Relaxed structures from a DFT study of Zr substituting for Al at the Σ5 (210)[001] symmetric tilt grain boundary in CsCl-type NiAl

They can include metastable forms and reference structures, such as a clean host or a free molecule. Learned potentials proposed many of the starting structures, and made any amorphous part.

A periodic cell (Al87Ni88Zr), relaxed in r2SCAN with the first 24 atoms held:
176
Lattice="5.7275 6.4036 0 -5.7275 6.4036 0 0 0 28.8485" pbc="T T T"
Al -2.148 4.396 0.746
Al 0.716 4.396 0.746
Al 3.58 4.396 0.746
Al 0.716 10.8 0.746
Ni -3.58 6.177 1.605
Ni -0.716 6.177 1.605
Ni 2.148 6.177 1.605
Ni 5.012 6.177 1.605
Al 0.716 1.721 1.888
Al -2.148 8.125 1.888
Al 0.716 8.125 1.888
Al 3.58 8.125 1.888
Ni -2.148 4.043 27.233
Ni 0.716 4.044 27.233
Ni 3.58 4.043 27.233
Ni 0.716 10.447 27.233
Al -0.716 2.226 28.099
Al -3.58 8.63 28.099
Al -0.716 8.63 28.099
Al 2.148 8.63 28.099
Ni -5.012 6.721 28.502
Ni -2.148 6.721 28.502
Ni 0.716 6.721 28.502
Ni 3.58 6.721 28.502
Ni -0.716 3.612 2.632
Ni 2.149 3.612 2.633
Ni -0.717 10.016 2.633
Ni 2.148 10.016 2.632
Al -2.148 5.535 3.379
Al 0.715 5.531 3.379
Al 3.58 5.531 3.378
Al 0.717 11.935 3.379
Ni -0.718 1.104 3.917
Ni -3.582 7.511 3.918
Ni -0.714 7.511 3.918
Ni 2.148 7.507 3.918
Al -2.148 2.978 4.562
Al 0.713 2.979 4.562
Al -2.148 9.38 4.568
Al 0.717 9.383 4.562
Ni -3.577 4.872 5.244
Ni -0.721 4.871 5.243
Ni 2.149 4.874 5.247
Ni -0.718 11.277 5.247
Al -5.007 6.811 5.853
Al -2.149 6.813 5.86
Al 0.709 6.811 5.854
Al 3.579 6.81 5.854
Ni -0.72 2.304 6.466
Ni -3.59 8.716 6.466
Ni -0.708 8.716 6.467
Ni 2.15 8.708 6.465
Al -2.15 4.243 7.144
Al 0.699 4.244 7.133
Al 0.729 10.647 7.133
Al 3.578 4.24 7.151
Ni -3.587 6.163 7.792
Ni -0.713 6.163 7.792
Ni 2.139 6.179 7.773
Ni 5.016 6.18 7.772
Al 0.707 1.69 8.421
Al -2.15 8.074 8.394
Al 0.721 8.093 8.421
Al 3.578 8.096 8.416
Ni 2.113 3.63 9.02
Ni -0.685 10.034 9.021
Ni -0.734 3.635 9.055
Ni 2.161 10.038 9.056
Al -2.15 5.543 9.737
Al 0.729 5.516 9.723
Al 3.578 5.569 9.7
Al 0.698 11.92 9.723
Ni -0.734 1.052 10.363
Ni -3.633 7.409 10.367
Ni -0.668 7.409 10.367
Ni 2.16 7.455 10.362
Al -2.151 2.995 10.962
Al 0.652 2.983 10.971
Zr -2.151 9.393 11.034
Al 0.774 9.388 10.971
Ni -3.573 4.892 11.697
Ni -0.729 4.891 11.698
Ni 2.074 4.911 11.728
Ni -0.648 11.315 11.727
Al -5.023 6.835 12.31
Al 0.721 6.835 12.309
Al 3.577 6.797 12.301
Al -2.151 6.808 12.361
Ni -0.768 2.343 12.839
Ni 2.192 8.746 12.839
Ni 2.023 2.321 12.907
Ni -0.598 8.724 12.908
Al -2.151 4.197 13.701
Al 0.69 4.171 13.714
Al 0.736 10.574 13.713
Al 3.577 4.166 13.772
Ni -3.612 6.091 14.117
Ni -0.689 6.091 14.116
Ni 2.138 6.09 14.103
Ni 5.015 6.09 14.103
Al -0.718 2.003 15.2
Al 2.14 8.407 15.2
Al -3.592 8.398 15.25
Al -0.712 8.399 15.251
Ni 3.576 6.612 16.048
Ni -5.029 6.616 16.072
Ni -2.152 6.609 16.055
Ni 0.726 6.615 16.072
Al -3.586 4.671 16.346
Al -0.717 4.671 16.346
Al 2.14 4.665 16.351
Al -0.716 11.069 16.35
Ni -2.153 2.778 17.093
Ni 0.693 2.775 17.113
Ni -2.153 9.183 17.099
Ni 0.73 9.178 17.114
Al -0.729 0.848 17.845
Al -3.584 7.251 17.844
Al -0.718 7.251 17.844
Al 2.154 7.252 17.845
Ni -2.151 5.278 18.375
Ni 0.714 5.272 18.381
Ni 3.577 5.268 18.373
Ni 0.712 11.675 18.381
Al -0.724 3.4 19.037
Al 2.144 3.396 19.034
Al -0.719 9.799 19.034
Al 2.15 9.804 19.037
Ni 0.709 1.499 19.712
Ni -2.151 7.901 19.715
Ni 0.717 7.903 19.713
Ni 3.577 7.903 19.723
Al -3.583 5.962 20.321
Al -0.718 5.963 20.321
Al 2.147 5.96 20.321
Al 5.007 5.96 20.321
Ni -2.15 4.059 20.938
Ni 0.714 4.058 20.937
Ni 3.578 4.055 20.936
Ni 0.713 10.461 20.937
Al -0.717 2.125 21.619
Al -3.582 8.527 21.617
Al -0.717 8.527 21.617
Al 2.145 8.528 21.619
Ni -5.014 6.591 22.251
Ni -2.149 6.589 22.252
Ni 0.715 6.591 22.251
Ni 3.578 6.59 22.254
Al -3.582 4.672 22.875
Al -0.717 4.672 22.875
Al 2.147 4.671 22.875
Al -0.718 11.075 22.874
Ni -2.149 2.736 23.529
Ni 0.716 2.736 23.53
Ni -2.149 9.138 23.529
Ni 0.714 9.14 23.53
Al -0.716 0.833 24.174
Al -3.581 7.235 24.174
Al -0.717 7.236 24.174
Al 2.147 7.236 24.175
Ni -2.148 5.324 24.806
Ni 0.715 5.323 24.806
Ni 3.579 5.324 24.806
Ni 0.715 11.726 24.806
Al -0.717 3.393 25.402
Al 2.148 3.393 25.402
Al -0.717 9.796 25.403
Al 2.148 9.796 25.402
Ni 0.715 1.505 26.111
Ni -2.148 7.909 26.112
Ni 0.716 7.909 26.112
Ni 3.58 7.909 26.111
Al -3.58 5.966 26.734
Al -0.716 5.967 26.734
Al 2.148 5.967 26.734
Al 5.012 5.966 26.734

A slab (Al87Ni88Zr), relaxed in r2SCAN with the first 24 atoms held:
176
Lattice="5.7275 6.4036 0 -5.7275 6.4036 0 0 0 40.62" pbc="T T F"
Ni -2.148 4.039 18.481
Ni 0.717 4.04 18.481
Ni 3.581 4.039 18.481
Ni 0.717 10.443 18.481
Al -0.716 2.218 19.343
Al -3.579 8.622 19.343
Al -0.715 8.622 19.343
Al 2.149 8.622 19.343
Ni -5.011 6.712 19.749
Ni -2.147 6.712 19.749
Ni 0.717 6.712 19.749
Ni 3.58 6.712 19.749
Al -2.148 4.391 20.841
Al 0.717 4.391 20.841
Al 3.581 4.391 20.841
Al 0.717 10.795 20.841
Ni -3.579 6.17 21.699
Ni -0.716 6.17 21.699
Ni 2.149 6.17 21.699
Ni 5.013 6.17 21.699
Al 0.717 1.718 21.979
Al -2.147 8.121 21.979
Al 0.717 8.121 21.979
Al 3.58 8.121 21.979
Al -0.721 1.966 6.499
Al -3.585 8.369 6.499
Al -0.721 8.369 6.499
Al 2.142 8.369 6.499
Ni -5.017 6.617 7.209
Ni -2.153 6.617 7.209
Ni 0.711 6.617 7.209
Ni 3.575 6.617 7.209
Al -3.585 4.708 7.62
Al -0.721 4.709 7.62
Al 2.142 4.709 7.62
Al -0.721 11.112 7.62
Ni -2.153 2.815 8.291
Ni 0.711 2.816 8.291
Ni -2.154 9.219 8.291
Ni 0.71 9.219 8.291
Al -0.72 0.848 9.042
Al -3.584 7.252 9.042
Al -0.721 7.252 9.042
Al 2.143 7.252 9.042
Ni -2.152 5.291 9.627
Ni 0.712 5.291 9.627
Ni 3.576 5.291 9.627
Ni 0.712 11.694 9.627
Al -0.72 3.386 10.252
Al 2.144 3.386 10.253
Al -0.72 9.789 10.252
Al 2.144 9.789 10.252
Ni 0.712 1.475 10.948
Ni -2.151 7.879 10.948
Ni 0.712 7.879 10.948
Ni 3.576 7.879 10.948
Al -3.582 5.947 11.554
Al -0.719 5.947 11.554
Al 2.145 5.947 11.554
Al 5.009 5.947 11.554
Ni -2.15 4.029 12.176
Ni 0.714 4.029 12.176
Ni 3.578 4.029 12.176
Ni 0.714 10.433 12.176
Al -0.718 2.105 12.847
Al -3.582 8.509 12.847
Al -0.718 8.509 12.847
Al 2.146 8.509 12.847
Ni -5.013 6.574 13.492
Ni -2.149 6.574 13.492
Ni 0.715 6.574 13.492
Ni 3.579 6.574 13.492
Al -3.581 4.658 14.109
Al -0.717 4.658 14.109
Al 2.147 4.658 14.109
Al -0.717 11.062 14.109
Ni -2.148 2.729 14.76
Ni 0.715 2.729 14.76
Ni -2.148 9.133 14.76
Ni 0.715 9.133 14.76
Al -0.716 0.828 15.415
Al -3.58 7.232 15.414
Al -0.716 7.232 15.414
Al 2.148 7.231 15.414
Ni -2.148 5.319 16.038
Ni 0.716 5.319 16.038
Ni 3.58 5.318 16.038
Ni 0.716 11.722 16.038
Al -0.716 3.388 16.643
Al 2.148 3.388 16.643
Al -0.716 9.791 16.643
Al 2.148 9.791 16.643
Ni 0.716 1.502 17.355
Ni -2.148 7.905 17.353
Ni 0.716 7.905 17.354
Ni 3.58 7.905 17.354
Al -3.579 5.962 17.973
Al -0.716 5.962 17.974
Al 2.148 5.962 17.973
Al 5.012 5.962 17.974
Ni -0.715 3.61 22.729
Ni 2.149 3.609 22.729
Ni -0.714 10.012 22.729
Ni 2.149 10.013 22.73
Al -2.147 5.536 23.485
Al 0.718 5.535 23.483
Al 3.581 5.535 23.483
Al 0.716 11.939 23.483
Ni -0.718 1.116 24.012
Ni -3.583 7.518 24.015
Ni -0.713 7.518 24.015
Ni 2.15 7.519 24.012
Al -2.147 2.993 24.672
Al 0.713 2.992 24.672
Al -2.148 9.391 24.671
Al 0.719 9.395 24.672
Ni -3.583 4.893 25.366
Ni -0.714 4.893 25.366
Ni 2.151 4.885 25.362
Ni -0.719 11.288 25.362
Al -5.022 6.83 25.96
Al -2.149 6.832 25.958
Al 0.725 6.83 25.959
Al 3.579 6.832 25.959
Ni -0.721 2.339 26.587
Ni -3.587 8.734 26.581
Ni -0.71 8.734 26.581
Ni 2.151 8.742 26.587
Al -2.149 4.263 27.267
Al 0.719 4.258 27.268
Al 3.578 4.252 27.268
Al 0.71 10.661 27.269
Ni -3.593 6.197 27.886
Ni -0.706 6.197 27.885
Ni 2.16 6.191 27.901
Ni 4.996 6.19 27.901
Al 0.702 1.711 28.519
Al -2.15 8.113 28.51
Al 0.726 8.115 28.519
Al 3.578 8.118 28.524
Ni -0.719 3.632 29.187
Ni 2.151 3.611 29.188
Ni -0.724 10.015 29.188
Ni 2.147 10.035 29.187
Al 0.726 5.544 29.806
Al 3.577 5.53 29.842
Al -2.15 5.559 29.794
Al 0.7 11.947 29.806
Ni -0.74 1.06 30.448
Ni -3.588 7.477 30.408
Ni -0.713 7.478 30.408
Ni 2.166 7.464 30.448
Al -2.151 2.984 31.121
Al 0.704 3 31.11
Al 0.723 9.404 31.11
Al -2.151 9.389 31.154
Ni -3.57 4.916 31.686
Ni -0.732 4.915 31.687
Ni 2.159 4.889 31.777
Ni -0.736 11.293 31.777
Al -4.999 6.854 32.314
Al 0.696 6.854 32.315
Al -2.151 6.908 32.359
Al 3.576 6.855 32.449
Ni -0.72 2.373 32.992
Ni 2.067 2.38 33.008
Ni -0.642 8.784 33.008
Ni 2.146 8.777 32.992
Al -2.151 4.308 33.695
Al 0.629 4.286 33.753
Al 0.795 10.69 33.752
Zr 3.576 4.279 34
Ni -3.572 6.254 34.108
Ni -0.731 6.254 34.108
Ni 1.979 6.282 34.166
Ni 5.174 6.281 34.166

A slab (Al87Ni88Zr), relaxed in r2SCAN with the first 24 atoms held:
176
Lattice="5.7275 6.4036 0 -5.7275 6.4036 0 0 0 40.62" pbc="T T F"
Ni -2.148 4.039 18.481
Ni 0.717 4.04 18.481
Ni 3.581 4.039 18.481
Ni 0.717 10.443 18.481
Al -0.716 2.218 19.343
Al -3.579 8.622 19.343
Al -0.715 8.622 19.343
Al 2.149 8.622 19.343
Ni -5.011 6.712 19.749
Ni -2.147 6.712 19.749
Ni 0.717 6.712 19.749
Ni 3.58 6.712 19.749
Al -2.148 4.391 20.841
Al 0.717 4.391 20.841
Al 3.581 4.391 20.841
Al 0.717 10.795 20.841
Ni -3.579 6.17 21.699
Ni -0.716 6.17 21.699
Ni 2.149 6.17 21.699
Ni 5.013 6.17 21.699
Al 0.717 1.718 21.979
Al -2.147 8.121 21.979
Al 0.717 8.121 21.979
Al 3.58 8.121 21.979
Al -0.72 8.303 6.349
Al -0.72 1.881 6.526
Al -3.439 8.501 6.474
Al 1.998 8.502 6.473
Ni -2.11 6.619 7.244
Ni 0.67 6.618 7.243
Ni -4.791 6.708 7.171
Ni 3.349 6.708 7.169
Zr -0.72 11.138 7.173
Al -3.533 4.701 7.627
Al -0.72 4.673 7.634
Al 2.093 4.7 7.627
Ni -2.182 2.783 8.284
Ni 0.739 2.783 8.285
Ni -2.105 9.206 8.356
Ni 0.666 9.206 8.357
Al -0.72 0.816 8.975
Al -3.554 7.254 9.083
Al -0.719 7.251 9.067
Al 2.114 7.254 9.083
Ni 3.604 5.287 9.533
Ni 0.684 11.691 9.532
Ni -2.148 5.271 9.637
Ni 0.71 5.271 9.637
Al -0.719 3.375 10.232
Al 2.158 3.394 10.262
Al -0.719 9.809 10.276
Al 2.131 9.798 10.262
Ni 0.692 1.484 10.93
Ni 3.597 7.887 10.931
Ni -2.153 7.88 10.977
Ni 0.717 7.88 10.977
Al -3.602 5.944 11.542
Al 2.166 5.943 11.542
Al 5.009 5.941 11.522
Al -0.718 5.947 11.558
Ni -2.15 4.037 12.163
Ni 0.715 4.038 12.164
Ni 3.58 4.031 12.199
Ni 0.712 10.436 12.199
Al -0.717 2.109 12.843
Al -3.595 8.512 12.848
Al 2.159 8.511 12.848
Al -0.717 8.513 12.861
Ni -5.021 6.569 13.485
Ni -2.159 6.581 13.476
Ni 0.725 6.58 13.476
Ni 3.588 6.569 13.485
Al -3.575 4.661 14.111
Al -0.718 4.664 14.105
Al 2.142 4.66 14.111
Al -0.717 11.061 14.118
Ni -2.142 2.729 14.758
Ni 0.708 2.729 14.758
Ni -2.155 9.132 14.768
Ni 0.723 9.132 14.767
Al -0.716 0.827 15.414
Al -3.585 7.23 15.41
Al -0.716 7.229 15.406
Al 2.153 7.23 15.41
Ni -2.148 5.322 16.036
Ni 0.715 5.322 16.036
Ni 3.579 5.318 16.043
Ni 0.717 11.722 16.043
Al -0.716 3.391 16.642
Al 2.143 3.389 16.643
Al -0.715 9.791 16.645
Al 2.154 9.792 16.643
Ni -2.149 7.906 17.346
Ni 0.718 7.906 17.346
Ni 0.714 1.5 17.356
Ni 3.582 7.904 17.356
Al -3.578 5.963 17.974
Al -0.715 5.963 17.972
Al 2.147 5.962 17.973
Al 5.012 5.961 17.975
Ni -0.715 3.609 22.73
Ni 2.149 3.609 22.73
Ni -0.715 10.013 22.73
Ni 2.149 10.013 22.731
Al -2.147 5.535 23.484
Al 0.717 5.535 23.483
Al 3.581 5.535 23.484
Al 0.717 11.938 23.484
Ni -0.716 1.115 24.012
Ni -3.58 7.518 24.012
Ni -0.716 7.518 24.011
Ni 2.148 7.518 24.012
Al -2.147 2.99 24.673
Al 0.716 2.99 24.673
Al -2.147 9.393 24.673
Al 0.716 9.393 24.673
Ni -3.58 4.888 25.365
Ni -0.716 4.888 25.365
Ni 2.148 4.888 25.364
Ni -0.716 11.291 25.365
Al -5.012 6.831 25.957
Al -2.148 6.831 25.957
Al 0.715 6.831 25.957
Al 3.579 6.831 25.957
Ni -0.716 2.333 26.586
Ni -3.58 8.737 26.586
Ni -0.716 8.737 26.586
Ni 2.147 8.737 26.586
Al -2.149 4.256 27.269
Al 0.715 4.256 27.269
Al 3.579 4.256 27.269
Al 0.715 10.66 27.269
Ni -3.581 6.194 27.888
Ni -0.717 6.194 27.888
Ni 2.146 6.194 27.888
Ni 5.01 6.194 27.888
Al 0.715 1.709 28.521
Al -2.149 8.113 28.521
Al 0.715 8.113 28.521
Al 3.578 8.113 28.521
Ni -0.718 3.619 29.192
Ni 2.146 3.619 29.192
Ni -0.718 10.023 29.192
Ni 2.146 10.023 29.192
Al -2.15 5.547 29.806
Al 0.714 5.547 29.806
Al 3.578 5.547 29.806
Al 0.714 11.95 29.806
Ni -0.718 1.061 30.435
Ni -3.582 7.465 30.435
Ni -0.718 7.465 30.435
Ni 2.146 7.465 30.435
Al -2.15 2.988 31.121
Al 0.713 2.988 31.121
Al -2.15 9.391 31.121
Al 0.713 9.391 31.121
Ni -3.582 4.914 31.704
Ni -0.719 4.914 31.704
Ni 2.145 4.914 31.704
Ni -0.719 11.318 31.704
Al -5.014 6.876 32.377
Al -2.15 6.876 32.377
Al 0.713 6.876 32.377
Al 3.577 6.876 32.377
Ni -0.718 2.388 32.995
Ni -3.582 8.791 32.995
Ni -0.718 8.791 32.995
Ni 2.145 8.791 32.995
Al -2.15 4.274 33.717
Al 0.713 4.274 33.717
Al 3.577 4.274 33.717
Al 0.713 10.678 33.717
Ni -3.582 6.187 34.119
Ni -0.719 6.187 34.119
Ni 2.145 6.187 34.119
Ni 5.009 6.187 34.119

A slab (Al87Ni88Zr), relaxed in r2SCAN with the first 24 atoms held:
176
Lattice="5.7275 6.4036 0 -5.7275 6.4036 0 0 0 40.62" pbc="T T F"
Ni -2.148 4.039 18.481
Ni 0.717 4.04 18.481
Ni 3.581 4.039 18.481
Ni 0.717 10.443 18.481
Al -0.716 2.218 19.343
Al -3.579 8.622 19.343
Al -0.715 8.622 19.343
Al 2.149 8.622 19.343
Ni -5.011 6.712 19.749
Ni -2.147 6.712 19.749
Ni 0.717 6.712 19.749
Ni 3.58 6.712 19.749
Al -2.148 4.391 20.841
Al 0.717 4.391 20.841
Al 3.581 4.391 20.841
Al 0.717 10.795 20.841
Ni -3.579 6.17 21.699
Ni -0.716 6.17 21.699
Ni 2.149 6.17 21.699
Ni 5.013 6.17 21.699
Al 0.717 1.718 21.979
Al -2.147 8.121 21.979
Al 0.717 8.121 21.979
Al 3.58 8.121 21.979
Zr -0.721 8.426 6.169
Al -3.65 8.392 6.425
Al 2.208 8.395 6.426
Al -0.72 1.98 6.531
Ni -5.018 6.614 7.227
Ni -2.168 6.633 7.191
Ni 0.728 6.633 7.192
Ni 3.577 6.614 7.226
Al -3.605 4.676 7.599
Al -0.72 4.718 7.606
Al 2.164 4.676 7.599
Al -0.72 11.125 7.681
Ni -2.153 2.815 8.321
Ni 0.713 2.815 8.321
Ni -2.123 9.17 8.256
Ni 0.681 9.17 8.257
Al -0.72 7.241 9.01
Al -3.587 7.261 9.034
Al 2.147 7.262 9.034
Al -0.72 0.849 9.054
Ni -2.167 5.284 9.623
Ni 0.729 5.285 9.623
Ni 3.567 5.304 9.644
Ni 0.722 11.707 9.645
Al -0.719 9.791 10.237
Al -0.719 3.398 10.259
Al 2.158 3.386 10.254
Al 2.131 9.79 10.254
Ni 0.719 1.491 10.948
Ni -2.142 7.877 10.935
Ni 0.703 7.876 10.935
Ni 3.571 7.895 10.948
Al -0.719 5.945 11.547
Al -3.577 5.956 11.557
Al 2.14 5.957 11.557
Al 5.009 5.962 11.557
Ni -2.157 4.03 12.172
Ni 0.721 4.031 12.173
Ni 3.586 4.042 12.171
Ni 0.706 10.445 12.171
Al -0.718 2.112 12.847
Al -3.573 8.515 12.846
Al -0.718 8.512 12.841
Al 2.137 8.515 12.845
Ni -5.01 6.586 13.49
Ni -2.147 6.577 13.491
Ni 0.713 6.577 13.491
Ni 3.575 6.586 13.49
Al -3.582 4.663 14.108
Al -0.717 4.661 14.106
Al 2.148 4.663 14.108
Al -0.717 11.071 14.11
Ni -2.15 2.733 14.756
Ni 0.717 2.733 14.757
Ni -2.145 9.14 14.758
Ni 0.712 9.139 14.758
Al -0.716 0.831 15.413
Al -3.578 7.236 15.413
Al -0.716 7.234 15.413
Al 2.146 7.236 15.414
Ni -2.148 5.32 16.038
Ni 0.715 5.321 16.038
Ni 3.578 5.321 16.038
Ni 0.718 11.724 16.038
Al -0.716 3.389 16.641
Al 2.148 3.389 16.642
Al -0.716 9.795 16.642
Al 2.148 9.792 16.642
Ni 0.717 1.502 17.354
Ni -2.146 7.907 17.355
Ni 0.715 7.907 17.355
Ni 3.579 7.905 17.354
Al -3.579 5.963 17.973
Al -0.715 5.962 17.974
Al 2.148 5.963 17.972
Al 5.012 5.963 17.973
Ni -0.715 3.61 22.731
Ni 2.15 3.609 22.73
Ni -0.715 10.013 22.731
Ni 2.149 10.013 22.73
Al -2.147 5.535 23.484
Al 0.717 5.535 23.484
Al 3.581 5.535 23.484
Al 0.717 11.939 23.484
Ni -0.716 1.115 24.011
Ni -3.579 7.518 24.012
Ni -0.716 7.518 24.012
Ni 2.148 7.518 24.012
Al -2.148 2.99 24.673
Al 0.717 2.99 24.673
Al -2.147 9.394 24.673
Al 0.716 9.394 24.673
Ni -3.58 4.889 25.365
Ni -0.716 4.888 25.365
Ni 2.148 4.888 25.365
Ni -0.716 11.292 25.365
Al -5.012 6.832 25.957
Al -2.148 6.832 25.958
Al 0.715 6.832 25.958
Al 3.579 6.832 25.957
Ni -0.716 2.334 26.586
Ni -3.58 8.738 26.587
Ni -0.716 8.737 26.587
Ni 2.147 8.738 26.587
Al -2.149 4.257 27.27
Al 0.715 4.257 27.27
Al 3.579 4.257 27.27
Al 0.715 10.66 27.27
Ni -3.581 6.195 27.889
Ni -0.717 6.195 27.888
Ni 2.147 6.195 27.889
Ni 5.01 6.195 27.888
Al 0.715 1.71 28.522
Al -2.149 8.114 28.522
Al 0.715 8.114 28.522
Al 3.578 8.114 28.522
Ni -0.718 3.62 29.192
Ni 2.146 3.62 29.192
Ni -0.718 10.024 29.192
Ni 2.146 10.024 29.192
Al -2.15 5.548 29.806
Al 0.714 5.548 29.806
Al 3.578 5.548 29.806
Al 0.714 11.951 29.806
Ni -0.718 1.062 30.435
Ni -3.582 7.466 30.435
Ni -0.718 7.466 30.435
Ni 2.146 7.466 30.435
Al -2.15 2.989 31.122
Al 0.713 2.989 31.122
Al -2.15 9.392 31.122
Al 0.714 9.392 31.122
Ni -3.583 4.915 31.705
Ni -0.719 4.915 31.705
Ni 2.145 4.915 31.705
Ni -0.719 11.319 31.705
Al -5.014 6.877 32.378
Al -2.15 6.877 32.378
Al 0.713 6.877 32.378
Al 3.577 6.877 32.378
Ni -0.718 2.389 32.995
Ni -3.582 8.793 32.995
Ni -0.719 8.793 32.995
Ni 2.145 8.793 32.995
Al -2.151 4.276 33.717
Al 0.714 4.276 33.717
Al 3.577 4.276 33.717
Al 0.713 10.679 33.717
Ni -3.582 6.189 34.12
Ni -0.719 6.188 34.12
Ni 2.145 6.189 34.12
Ni 5.009 6.188 34.12
